Relaxed structures: Ia-3 Mg3P2(110) on Fm-3m Li2Se(110)

1 cell of Mg3P2(110) on 4 of Li2Se(110), with [1-11] along [1-1-1]; the film is strained by −0.5% and −0.5% in the plane and +0.4% along its normal. The learned potential PET-MAD placed the film on the substrate, for up to three pairs of terminations. DFT then relaxed up to 6 Å on each side of the interface, with the rest of the substrate held and the rest of the film rigid, and the same atoms of each slab alone.

The interface (72 Li, 60 Mg, 40 P and 36 Se atoms), relaxed in r2SCAN+rVV10:
208
Lattice="8.4201 5.9539 0 -8.4201 5.9539 0 0 0 51.84" pbc="T T F"
Se -8.416 5.953 6.806
Se -4.207 5.953 6.806
Se 0.004 5.953 6.806
Se 4.214 5.953 6.806
Li -6.311 4.629 6.904
Li -2.101 4.629 6.904
Li 2.109 4.629 6.904
Li 6.319 4.629 6.904
Li -6.313 7.276 6.911
Li -2.103 7.276 6.911
Li 2.107 7.276 6.911
Li 6.317 7.276 6.911
Li 0 1.465 8.889
Se -2.102 2.977 8.85
Se 2.108 2.977 8.85
Li -4.21 4.489 8.893
Li 0.001 4.489 8.893
Li 4.21 4.489 8.893
Li -4.211 7.419 8.889
Li 0 7.419 8.889
Li 4.21 7.419 8.889
Se -2.102 8.931 8.85
Se 2.108 8.931 8.85
Li 0.001 10.443 8.893
Se 0.001 0 11.003
Li -6.311 4.47 10.987
Li -2.101 4.47 10.987
Li 2.109 4.47 10.987
Li 6.319 4.47 10.987
Se -4.209 5.954 11.003
Se 0.001 5.954 11.003
Se 4.211 5.954 11.003
Li -6.315 7.441 10.986
Li -2.105 7.441 10.986
Li 2.105 7.441 10.986
Li 6.315 7.441 10.986
Li 0 1.489 13.081
Se -2.105 2.977 13.081
Se 2.105 2.977 13.081
Li -4.21 4.465 13.081
Li 0 4.465 13.081
Li 4.21 4.465 13.081
Li -4.21 7.442 13.081
Li 0 7.442 13.081
Li 4.21 7.442 13.081
Se -2.105 8.931 13.081
Se 2.105 8.931 13.081
Li 0 10.419 13.081
Se 0 0 15.186
Li -2.105 1.488 15.186
Li 2.105 1.488 15.186
Li -6.315 4.465 15.186
Li -2.105 4.465 15.186
Li 2.105 4.465 15.186
Li 6.315 4.465 15.186
Se -4.21 5.954 15.186
Se 0 5.954 15.186
Se 4.21 5.954 15.186
Li -2.105 7.442 15.186
Li 2.105 7.442 15.186
Li 0 1.489 17.291
Se -2.105 2.977 17.291
Se 2.105 2.977 17.291
Li -4.21 4.465 17.291
Li 0 4.465 17.291
Li 4.21 4.465 17.291
Li -4.21 7.442 17.291
Li 0 7.442 17.291
Li 4.21 7.442 17.291
Se -2.105 8.931 17.291
Se 2.105 8.931 17.291
Li 0 10.419 17.291
Se 0.003 0.004 19.364
Li -2.104 1.494 19.394
Li 2.102 1.491 19.389
Li -6.309 4.466 19.374
Li -2.115 4.457 19.399
Li 2.091 4.466 19.392
Li 6.324 4.475 19.367
Se -0.007 5.946 19.398
Se -4.217 5.957 19.381
Se 4.212 5.95 19.383
Li -2.115 7.428 19.369
Li 2.107 7.433 19.375
Li 4.198 4.449 21.443
Se -2.101 8.918 21.429
Se 2.119 8.909 21.45
Li 0.037 10.386 21.432
Li -0.011 1.494 21.451
Se -2.119 2.981 21.509
Se 2.082 2.994 21.495
Li -0.044 4.439 21.509
Li -4.206 4.489 21.482
Li 0.004 7.438 21.461
Li -4.24 7.47 21.484
Li 4.229 7.477 21.457
Li -2.112 7.469 23.542
Li -2.061 10.395 23.461
Se 0.015 11.866 23.453
Li -6.202 4.441 23.615
Li 2.126 4.423 23.594
Se -4.227 6.05 23.554
Se 4.21 6.001 23.566
Li 2.019 7.477 23.569
Li -1.947 1.531 23.721
Li 2.022 1.511 23.714
Li -2.32 4.414 23.744
Se -0.032 5.866 23.676
Mg 4.313 4.456 25.636
P -2.081 8.918 25.637
P 1.926 8.902 25.569
Mg -0.022 10.513 25.614
P -2.156 2.952 25.723
Mg 0.031 4.069 25.745
P 2.284 2.971 25.796
Mg 4.076 7.715 25.825
Mg -4.085 7.27 25.864
Mg -0.021 7.383 25.966
Mg -1.816 1.438 27.721
Mg -2.38 4.568 27.655
P 4.406 5.931 27.664
Mg 2.194 10.143 27.715
P -0.041 5.663 27.799
Mg 1.833 1.448 27.877
Mg 2.285 4.596 27.95
P 0.013 11.627 27.88
P -4.411 5.995 28.019
Mg -2.125 10.136 27.968
Mg 4.072 7.297 29.749
Mg 0.079 7.377 29.663
P -2.317 2.964 29.75
P 2.081 2.978 29.936
Mg -4.086 7.71 29.897
Mg -0.164 4.213 30.002
P 2.108 8.924 29.967
Mg -4.287 4.528 30.228
P -1.907 8.932 30.158
Mg 0.149 10.553 30.198
Mg 1.884 1.355 31.941
Mg -2.051 1.747 31.943
P 0.181 5.954 31.876
Mg 2.365 4.525 31.989
P -4.217 6.228 32.079
P 4.201 6.239 32.079
Mg 6.032 4.524 32.171
Mg -1.902 7.314 32.218
Mg 2.038 7.704 32.213
P 8.219 5.948 32.286
Mg -4.148 4.522 33.928
P 1.903 2.983 33.996
Mg -0.146 4.609 33.981
P -2.116 2.977 34.202
P -2.117 8.932 34.203
Mg 0.124 10.167 34.153
Mg -4.355 7.693 34.254
Mg 4.335 7.3 34.422
P 2.285 8.923 34.408
Mg -0.086 1.431 34.479
P -4.032 5.958 36.121
Mg 2.151 4.202 36.191
Mg 6.09 4.596 36.188
Mg -1.846 7.383 36.233
P -0.013 5.669 36.324
P -0.012 11.633 36.328
Mg 1.826 7.381 36.414
Mg -2.181 4.206 36.459
Mg -6.115 4.599 36.467
P 4.008 5.953 36.529
Mg 0.06 1.438 38.175
Mg -4.357 7.298 38.23
P -2.306 8.92 38.243
P 2.093 2.978 38.45
Mg 4.336 7.69 38.395
P 2.093 8.929 38.449
Mg -0.148 10.172 38.502
P -1.928 2.988 38.654
Mg 4.128 4.518 38.724
Mg 0.12 4.613 38.667
P -8.235 5.975 40.368
Mg 1.877 7.274 40.407
Mg -2.031 7.669 40.414
Mg -6.037 4.522 40.466
Mg -2.383 4.553 40.624
P 4.21 6.22 40.56
P -4.229 6.255 40.561
Mg -1.91 1.391 40.701
Mg 2.034 1.787 40.725
P -0.201 5.934 40.759
Mg 4.351 4.528 42.427
Mg -0.123 10.525 42.428
P 1.904 8.883 42.456
P -2.203 3.052 42.718
Mg 0.065 4.274 42.745
P -2.091 8.888 42.667
Mg 4.056 7.652 42.761
P 2.286 3.054 42.935
Mg -4.093 7.292 42.94
Mg -0.075 7.344 43.047
Mg -1.737 1.233 44.326
Mg -6.103 4.37 44.433
Mg -2.352 4.952 44.553
Mg 2.234 5.047 44.699
P 4.506 5.961 44.657
Mg -6.549 7.269 44.702
Mg -2.096 10.21 44.789
P 0.043 11.51 44.821
P -0.06 5.719 44.897
P -4.448 6.042 45.088

The strained slab of Ia-3 Mg3P2(110) alone (60 Mg and 40 P atoms), relaxed in r2SCAN+rVV10:
100
Lattice="8.4201 5.9539 0 -8.4201 5.9539 0 0 0 33.6" pbc="T T F"
P 1.845 9.002 6.956
P -2.151 3 7.142
Mg 4.308 4.422 7.143
Mg -0.074 10.499 7.135
P -2.08 8.963 7.205
P 2.362 2.917 7.373
Mg 0.083 3.796 7.391
Mg 4.028 8.066 7.426
Mg -3.995 7.438 7.658
Mg 0.003 7.566 7.724
P 4.356 6.044 9.042
Mg -1.839 1.501 9.149
Mg -2.369 4.549 9.122
Mg 2.124 10.141 9.188
P -0.014 5.632 9.285
Mg 1.848 1.444 9.434
P -0.018 11.68 9.374
Mg 2.33 4.575 9.457
Mg -2.17 10.214 9.494
P -4.42 5.945 9.577
Mg 4.071 7.302 11.241
Mg 0.077 7.357 11.191
P -2.313 2.95 11.269
Mg -4.085 7.694 11.432
P 2.096 2.985 11.475
Mg -0.164 4.195 11.519
P 2.093 8.923 11.474
P -1.915 8.937 11.662
Mg 0.137 10.558 11.697
Mg -4.277 4.5 11.756
P 0.175 5.947 13.387
Mg 1.878 1.348 13.452
Mg -2.057 1.74 13.454
Mg 2.359 4.518 13.5
P -4.223 6.221 13.59
P 4.194 6.232 13.59
Mg 6.026 4.517 13.682
Mg -1.908 7.308 13.729
Mg 2.032 7.698 13.724
P 8.213 5.942 13.797
Mg -4.154 4.516 15.439
P 1.897 2.977 15.508
Mg -0.152 4.602 15.493
P -2.123 2.97 15.713
P -2.123 8.925 15.714
Mg 0.118 10.161 15.664
Mg -4.361 7.686 15.765
Mg 4.328 7.294 15.933
P 2.279 8.916 15.919
Mg -0.092 1.425 15.99
P -4.038 5.951 17.632
Mg 2.145 4.195 17.702
Mg 6.084 4.589 17.699
Mg -1.852 7.377 17.745
P -0.019 5.662 17.835
P -0.018 11.626 17.839
Mg 1.82 7.374 17.926
Mg -2.187 4.2 17.971
Mg -6.121 4.592 17.978
P 4.002 5.946 18.04
Mg 0.053 1.431 19.686
Mg -4.363 7.291 19.741
P -2.312 8.913 19.755
Mg 4.33 7.683 19.907
P 2.087 2.972 19.961
P 2.087 8.922 19.96
Mg -0.154 10.166 20.013
P -1.934 2.981 20.165
Mg 4.122 4.511 20.235
Mg 0.114 4.606 20.178
P -8.241 5.968 21.88
Mg 1.871 7.267 21.918
Mg -2.038 7.662 21.925
Mg -6.044 4.515 21.978
Mg -2.389 4.546 22.135
P -4.235 6.248 22.072
P 4.204 6.213 22.071
Mg -1.916 1.384 22.212
Mg 2.028 1.781 22.236
P -0.207 5.928 22.27
Mg 4.345 4.521 23.939
Mg -0.129 10.518 23.939
P 1.898 8.877 23.967
P -2.209 3.046 24.229
P -2.097 8.881 24.178
Mg 0.058 4.268 24.256
Mg 4.05 7.645 24.272
P 2.28 3.047 24.446
Mg -4.099 7.285 24.451
Mg -0.081 7.337 24.559
Mg 6.677 7.18 25.837
Mg -6.109 4.363 25.944
Mg -2.359 4.945 26.064
Mg 2.228 5.041 26.21
P 4.5 5.955 26.168
Mg -6.555 7.263 26.213
Mg -2.102 10.203 26.301
P 0.037 11.503 26.332
P -0.066 5.713 26.408
P -4.454 6.035 26.599

The interface (72 Li, 60 Mg, 40 P and 36 Se atoms), relaxed in r2SCAN+rVV10:
208
Lattice="8.4201 5.9539 0 -8.4201 5.9539 0 0 0 51.2" pbc="T T F"
Se -8.416 5.953 6.507
Se -4.207 5.953 6.507
Se 0.004 5.953 6.507
Se 4.214 5.953 6.507
Li -6.311 4.629 6.605
Li -2.101 4.629 6.605
Li 2.109 4.629 6.605
Li 6.319 4.629 6.605
Li -6.313 7.276 6.612
Li -2.103 7.276 6.612
Li 2.107 7.276 6.612
Li 6.317 7.276 6.612
Li 0 1.465 8.59
Se -2.102 2.977 8.551
Se 2.108 2.977 8.551
Li -4.21 4.489 8.594
Li 0.001 4.489 8.594
Li 4.21 4.489 8.594
Li -4.211 7.419 8.59
Li 0 7.419 8.59
Li 4.21 7.419 8.59
Se -2.102 8.931 8.551
Se 2.108 8.931 8.551
Li 0.001 10.443 8.594
Se 0.001 0 10.703
Li -6.311 4.47 10.687
Li -2.101 4.47 10.687
Li 2.109 4.47 10.687
Li 6.319 4.47 10.687
Se -4.209 5.954 10.703
Se 0.001 5.954 10.703
Se 4.211 5.954 10.703
Li -6.315 7.441 10.687
Li -2.105 7.441 10.687
Li 2.105 7.441 10.687
Li 6.315 7.441 10.687
Li 0 1.489 12.782
Se -2.105 2.977 12.782
Se 2.105 2.977 12.782
Li -4.21 4.465 12.782
Li 0 4.465 12.782
Li 4.21 4.465 12.782
Li -4.21 7.442 12.782
Li 0 7.442 12.782
Li 4.21 7.442 12.782
Se -2.105 8.931 12.782
Se 2.105 8.931 12.782
Li 0 10.419 12.782
Se 0 0 14.887
Li -2.105 1.488 14.887
Li 2.105 1.488 14.887
Li -6.315 4.465 14.887
Li -2.105 4.465 14.887
Li 2.105 4.465 14.887
Li 6.315 4.465 14.887
Se -4.21 5.954 14.887
Se 0 5.954 14.887
Se 4.21 5.954 14.887
Li -2.105 7.442 14.887
Li 2.105 7.442 14.887
Li 0 1.489 16.992
Se -2.105 2.977 16.992
Se 2.105 2.977 16.992
Li -4.21 4.465 16.992
Li 0 4.465 16.992
Li 4.21 4.465 16.992
Li -4.21 7.442 16.992
Li 0 7.442 16.992
Li 4.21 7.442 16.992
Se -2.105 8.931 16.992
Se 2.105 8.931 16.992
Li 0 10.419 16.992
Li -2.118 4.47 19.073
Li 2.104 4.481 19.073
Se 4.215 5.948 19.1
Se -4.217 5.956 19.065
Se -0.006 5.957 19.088
Li -6.323 7.434 19.067
Li -2.106 7.442 19.089
Li 2.108 7.443 19.095
Li 6.314 7.437 19.078
Li -2.093 10.42 19.092
Li 2.101 10.409 19.093
Se 0.003 11.901 19.079
Se -2.127 2.975 21.148
Se 2.093 3 21.136
Li -4.242 4.444 21.146
Li -4.217 7.469 21.13
Li -0.014 1.489 21.162
Li -0.043 4.448 21.161
Li 4.243 4.448 21.193
Li 4.206 7.447 21.183
Li 0.014 7.462 21.168
Se -2.087 8.941 21.193
Se 2.111 8.907 21.202
Li 0.03 10.41 21.197
Li -2.032 1.509 23.231
Li 2.112 4.366 23.237
Se -4.239 5.96 23.151
Li -6.353 7.403 23.178
Li -2.196 7.462 23.233
Se 0.012 11.888 23.235
Se -0.016 5.952 23.3
Li 2.144 7.434 23.324
Li -2.244 4.402 23.354
Se 4.229 5.899 23.372
Li 2.108 10.343 23.531
Li -1.989 10.358 23.458
P 2.08 2.77 25.341
P -1.932 2.913 25.279
Mg -4.253 7.179 25.379
Mg -0.107 7.676 25.4
P 2.13 8.721 25.417
Mg -0.074 1.236 25.523
Mg 0.111 4.36 25.469
P -2.307 8.879 25.497
Mg 3.996 4.368 25.579
Mg 4.375 7.633 25.557
Mg -6.246 4.431 27.244
Mg -2.32 4.318 27.319
Mg 6.484 4.701 27.43
P -0.219 5.985 27.359
P 4.243 5.951 27.515
Mg 1.995 7.215 27.548
P -4.257 6.006 27.599
Mg 2.193 1.706 27.744
P -8.226 5.985 27.723
Mg -2.217 7.517 27.79
P 2.293 8.927 29.449
Mg 3.991 4.343 29.512
Mg 0.037 4.751 29.53
Mg 4.483 7.512 29.566
P -2.101 9.226 29.636
Mg -0.302 1.564 29.738
P -2.127 3.29 29.668
Mg -4.307 4.729 29.822
Mg 0.223 10.305 29.789
P 1.889 3.002 29.865
Mg -2.043 7.52 31.507
P 4.008 5.981 31.576
Mg 1.959 7.607 31.561
Mg -6.191 7.211 31.733
P -0.012 0.022 31.782
Mg 6.17 4.737 31.833
P -0.011 5.975 31.781
Mg -1.98 4.344 32.002
P -4.03 5.966 31.988
Mg 2.019 4.429 32.059
P -1.927 8.956 33.701
Mg -0.225 1.639 33.767
Mg 4.256 7.2 33.77
Mg 0.259 10.381 33.813
P 2.093 2.723 33.907
P 2.092 8.667 33.903
Mg -4.489 4.425 33.994
Mg -0.076 7.204 34.039
Mg -4.01 7.597 34.046
P -2.307 2.996 34.108
Mg 2.165 4.435 35.755
P 8.219 5.964 35.823
Mg -2.252 10.295 35.809
Mg -1.979 4.733 35.975
P -4.222 5.973 36.029
P 4.198 5.976 36.029
Mg -6.463 7.216 36.081
P 0.177 5.986 36.234
Mg 2.225 7.61 36.247
Mg -2.187 1.562 36.303
P 2.286 2.998 37.949
Mg -4.431 4.352 38.014
Mg 0.054 10.698 38.016
Mg -3.95 7.522 38.062
P -2.112 3.271 38.152
Mg -0.283 7.522 38.244
P -2.114 9.237 38.152
Mg 0.204 4.358 38.291
Mg 4.143 4.748 38.286
P 1.904 8.946 38.359
Mg -2.043 1.566 40.001
Mg 1.959 1.653 40.054
P -4.415 5.986 40.081
Mg 2.253 7.197 40.215
P -0.002 0.026 40.258
Mg -2.247 4.742 40.296
P -0.01 5.993 40.264
P 4.407 5.966 40.46
Mg -1.983 10.322 40.482
Mg 2.008 10.361 40.54
P -1.913 2.998 42.166
Mg -4.161 7.292 42.235
Mg 0.231 4.455 42.303
Mg -0.235 7.598 42.269
P 2.108 2.801 42.364
P 2.106 8.637 42.442
Mg -0.029 1.253 42.538
Mg 3.945 4.517 42.577
Mg 4.452 7.563 42.607
P -2.258 9.058 42.675
Mg -6.324 4.612 44.003
Mg -2.353 4.513 44.054
Mg 6.488 5.14 44.295
Mg 2.009 6.759 44.329
P -0.283 5.938 44.356
P -4.25 6.037 44.515
Mg 2.158 1.596 44.594
P 4.252 6.016 44.58
Mg -2.221 7.449 44.585
P -8.165 6.052 44.747

The strained slab of Ia-3 Mg3P2(110) alone (60 Mg and 40 P atoms), relaxed in r2SCAN+rVV10:
100
Lattice="8.4201 5.9539 0 -8.4201 5.9539 0 0 0 33.6" pbc="T T F"
P -1.889 3.076 6.972
P 2.049 2.597 7.238
P 2.147 8.692 7.176
Mg -4.233 7.239 7.273
Mg 0.221 4.295 7.384
Mg -0.151 8.011 7.373
P -2.413 8.957 7.411
Mg 4.441 7.918 7.518
Mg -0.226 1.404 7.629
Mg 3.833 4.222 7.731
Mg 2.161 10.333 9.025
Mg -2.249 4.32 9.132
P -0.204 6.041 9.137
Mg 6.455 4.689 9.317
Mg 2.016 7.261 9.333
P -4.244 5.931 9.402
P 4.279 6.034 9.355
Mg 2.214 1.623 9.642
P -8.236 5.933 9.614
Mg -2.268 7.529 9.642
P 2.287 8.927 11.316
Mg 3.989 4.374 11.375
Mg 0.047 4.783 11.354
P -2.11 3.3 11.514
Mg 4.469 7.543 11.453
P -2.124 9.215 11.518
Mg -0.304 1.564 11.609
P 1.894 3.009 11.714
Mg -4.306 4.721 11.662
Mg 0.213 10.274 11.67
P 4.005 5.977 13.431
Mg -2.046 7.516 13.363
Mg 1.956 7.602 13.416
P -0.015 0.017 13.638
P -0.014 5.97 13.637
Mg -6.194 7.206 13.588
Mg 6.167 4.732 13.689
P -4.033 5.962 13.843
Mg -1.984 4.34 13.857
Mg 2.016 4.425 13.914
Mg -0.228 1.635 15.623
Mg 4.253 7.195 15.626
P -1.93 8.951 15.556
Mg 0.256 10.376 15.669
P 2.09 2.718 15.763
Mg -4.492 4.42 15.85
P 2.089 8.662 15.759
Mg -0.079 7.2 15.895
Mg -4.013 7.592 15.902
P -2.31 2.992 15.964
Mg 2.162 4.431 17.61
P 8.216 5.959 17.678
Mg -2.255 10.291 17.665
Mg -1.982 4.729 17.831
P -4.225 5.968 17.884
P 4.195 5.971 17.885
Mg -6.467 7.212 17.937
P 0.174 5.981 18.089
Mg 2.222 7.606 18.102
Mg -2.191 1.557 18.159
P 2.283 2.993 19.804
Mg -4.434 4.348 19.869
Mg -3.953 7.518 19.917
Mg 0.051 10.694 19.872
P -2.115 3.267 20.008
P -2.117 9.232 20.007
Mg 0.201 4.354 20.146
Mg 4.14 4.744 20.142
Mg -0.286 7.517 20.099
P 1.901 8.941 20.215
Mg -2.046 1.562 21.856
Mg 1.956 1.648 21.91
P -4.418 5.982 21.936
P -0.006 0.022 22.113
P -0.013 5.988 22.119
Mg 2.25 7.192 22.071
Mg -2.25 4.738 22.152
P 4.404 5.961 22.316
Mg -1.986 10.317 22.337
Mg 2.005 10.356 22.395
P -1.916 2.993 24.021
Mg -4.165 7.288 24.09
Mg -0.239 7.593 24.125
P 2.105 2.797 24.22
Mg 0.228 4.45 24.158
P 2.103 8.633 24.297
Mg -0.032 1.248 24.394
Mg 3.942 4.513 24.432
Mg 4.449 7.559 24.463
P -2.261 9.054 24.531
Mg -2.356 4.508 25.909
Mg -6.327 4.607 25.858
Mg 6.485 5.136 26.15
P -0.286 5.934 26.211
Mg 2.006 6.755 26.184
Mg 2.155 1.592 26.45
P -4.253 6.033 26.371
P 4.249 6.012 26.436
Mg -2.224 7.444 26.441
P -8.168 6.048 26.602
